Relaxed surfaces of ZnGa2Li6 (Cmcm)

Miller indices refer to the conventional cell with roughly a = 4.5 Å, b = 9.4 Å, c = 12.9 Å. A slab's termination, or an adsorbate's site, needn't be the most stable one. Unless it was free, the lattice is the bulk crystal's, which may come from another functional.

A (131) slab (20 Ga, 60 Li and 10 Zn atoms), relaxed in r2SCAN:
90
Lattice="8.2333 0 0 3.729 13.3374 0 0 0 26.6747" pbc="T T F"
Li 4.558 2.167 7.035
Li 3.088 9.005 7.1
Li 6.596 6.908 7.668
Zn 8.737 8.708 7.651
Li 11.043 13.16 7.788
Li 5.86 13.182 7.936
Li 3.755 6.296 7.989
Ga 9.253 6.374 8.039
Ga 8.471 13.057 8.212
Li 7.344 4.165 8.36
Li 2.026 3.975 8.49
Li 6.832 10.511 8.532
Ga 9.558 10.858 8.605
Ga 4.718 4 8.941
Li 3.995 10.761 8.95
Zn 5.842 1.744 9.285
Zn 4.895 8.344 9.495
Li 8.542 1.654 9.648
Li 10.39 8.381 9.635
Li 3.184 1.676 9.681
Li 7.526 8.138 9.864
Ga 5.603 5.976 10.186
Li 2.83 5.788 10.406
Li 10.278 12.72 10.38
Li 8.425 5.758 10.496
Li 7.515 12.377 10.535
Ga 4.868 12.616 10.483
Li 6.575 3.54 11.079
Ga 5.684 10.179 11.108
Ga 1.229 3.453 11.326
Li 8.573 10.119 11.282
Li 2.984 10.398 11.294
Li 3.904 3.6 11.444
Zn 1.993 1.111 12.013
Li 4.831 1.104 12.111
Li 7.571 1.202 12.1
Li 6.405 7.754 12.055
Li 3.777 7.864 12.055
Zn 9.312 7.695 12.214
Ga 1.936 5.375 12.913
Li 7.455 5.361 12.899
Li 6.55 12.069 12.901
Li 4.782 5.487 12.968
Li 3.887 12.13 13.039
Ga 9.391 12.064 13.02
Li 7.447 9.625 13.636
Li 2.823 2.93 13.706
Ga 10.176 9.691 13.655
Ga 5.669 3.042 13.762
Li 8.383 3.057 13.776
Li 4.784 9.685 13.774
Zn 6.526 0.722 14.461
Li 3.828 0.553 14.62
Li 1.2 0.663 14.619
Li 8.268 7.215 14.574
Li 2.774 7.313 14.564
Zn 5.612 7.306 14.662
Li 3.701 4.817 15.23
Ga 6.376 4.964 15.349
Li 8.35 11.356 15.381
Li 10.995 11.636 15.393
Li 9.263 4.877 15.596
Ga 5.65 11.576 15.566
Li 3.819 9.378 16.14
Li 7.413 2.659 16.179
Ga 6.466 9.138 16.191
Li 4.774 2.629 16.269
Li 9.289 9.035 16.295
Ga 2.002 2.441 16.489
Li 0.079 0.279 16.811
Li 5.448 0.036 17.04
Li 4.421 6.741 16.993
Li 7.296 6.763 17.026
Zn 2.709 0.073 17.18
Zn 9.996 6.673 17.39
Ga 2.887 4.417 17.734
Li 7.339 10.993 17.725
Ga 10.009 10.896 18.07
Li 4.502 11.244 18.143
Li 5.579 4.442 18.185
Li 8.494 4.253 18.315
Ga 2.863 8.697 18.463
Ga 6.585 2.043 18.635
Li 3.85 2.121 18.686
Li 5.474 8.573 18.739
Li 8.524 8.595 18.887
Li 1.009 1.509 19.007
Zn 10.831 13.046 19.024
Li 3.047 6.25 19.64
Li 8.246 12.749 19.575

A (135) slab (24 Ga, 72 Li and 12 Zn atoms), relaxed in r2SCAN with the first 42 atoms held:
108
Lattice="8.2333 0 0 2.1787 18.3134 0 0 0 25.1948" pbc="T T F"
Li 5.004 7.51 10.72
Zn 3.322 16.694 10.692
Zn 7.865 7.391 10.841
Li 2.289 7.48 10.75
Li 6.183 16.575 10.813
Li 8.898 16.605 10.783
Li 5.771 0.786 11.293
Ga 4.122 9.969 11.329
Ga 0.382 0.716 11.427
Li 3.11 0.772 11.448
Li 6.966 9.836 11.403
Li 1.394 9.991 11.385
Li 2.169 3.208 11.915
Ga 4.897 3.264 11.937
Ga 3.336 12.325 12.034
Li 6.064 12.302 11.979
Li 8.725 12.458 11.961
Li 7.741 3.194 12.071
Zn 7.826 14.902 12.523
Li 1.275 5.718 12.551
Li 6.793 5.688 12.581
Li 2.454 14.783 12.644
Li 5.169 14.813 12.614
Zn 4.136 5.599 12.672
Li 4.221 17.308 13.124
Li 3.237 8.044 13.234
Li 5.898 8.199 13.216
Ga 8.626 8.177 13.16
Ga 7.065 17.238 13.258
Li 9.793 17.294 13.279
Li 6.673 1.416 13.746
Ga 1.168 1.472 13.768
Li 2.335 10.511 13.81
Li 4.996 10.666 13.792
Li 4.012 1.402 13.902
Ga 7.84 10.533 13.865
Li 3.064 3.897 14.412
Li 5.779 3.927 14.382
Li 9.673 13.022 14.445
Zn 4.097 13.111 14.354
Zn 8.64 3.808 14.503
Li 6.958 12.992 14.475
Li 3.533 10.944 7.087
Li 5.561 1.615 7.204
Li 5.416 4.673 7.347
Zn 8.286 2.097 7.401
Li 2.512 3.79 7.582
Ga 8.074 4.498 7.741
Li 6.176 12.985 7.666
Li 9.201 13.194 7.713
Ga 3.582 13.566 7.894
Li 1.727 6.633 8.056
Li 8.131 16 8.223
Ga 4.345 6.921 8.318
Li 5.273 15.782 8.317
Li 7.037 6.825 8.374
Ga 2.584 15.709 8.476
Li 2.173 0.22 8.658
Li 8.938 9.55 8.65
Li 9.849 18.23 8.833
Li 5.999 9.463 8.856
Zn 4.827 -0.002 9.062
Zn 3.379 9.054 9.054
Ga 4.135 2.415 9.521
Ga 7.787 11.731 9.537
Li 6.833 2.531 9.608
Li 1.304 2.586 9.62
Li 2.439 11.58 9.583
Li 5.034 11.842 9.664
Li 5.948 4.983 10.039
Li 3.267 4.952 10.1
Ga 8.67 5.05 10.113
Ga 7.041 14.103 10.118
Li 9.768 14.008 10.218
Li 4.242 14.275 10.315
Li 7.721 6.227 14.88
Li 2.194 6.493 14.977
Ga 4.921 6.398 15.077
Ga 3.293 15.452 15.082
Li 8.695 15.55 15.095
Li 6.014 15.519 15.156
Li 6.929 8.66 15.531
Li 1.29 8.922 15.612
Li 2.425 17.916 15.575
Li 5.129 17.97 15.587
Ga 4.176 8.771 15.657
Ga 7.827 18.087 15.674
Zn 4.956 2.19 16.133
Zn 8.583 11.448 16.141
Li 5.963 11.038 16.339
Li 2.114 2.271 16.362
Li 7.61 1.968 16.536
Li 3.024 10.952 16.545
Ga 1.145 4.793 16.719
Li 4.926 13.676 16.821
Li 6.69 4.719 16.877
Ga 7.617 13.581 16.877
Li 3.832 4.502 16.971
Li 2.002 13.869 17.138
Ga 8.38 6.936 17.301
Li 2.762 7.308 17.482
Li 5.786 7.517 17.529
Ga 3.888 16.004 17.454
Li 9.45 16.712 17.613
Zn 1.498 0.091 17.794
Li 6.546 15.829 17.848
Li 4.223 0.573 17.991
Li 8.429 9.558 18.108
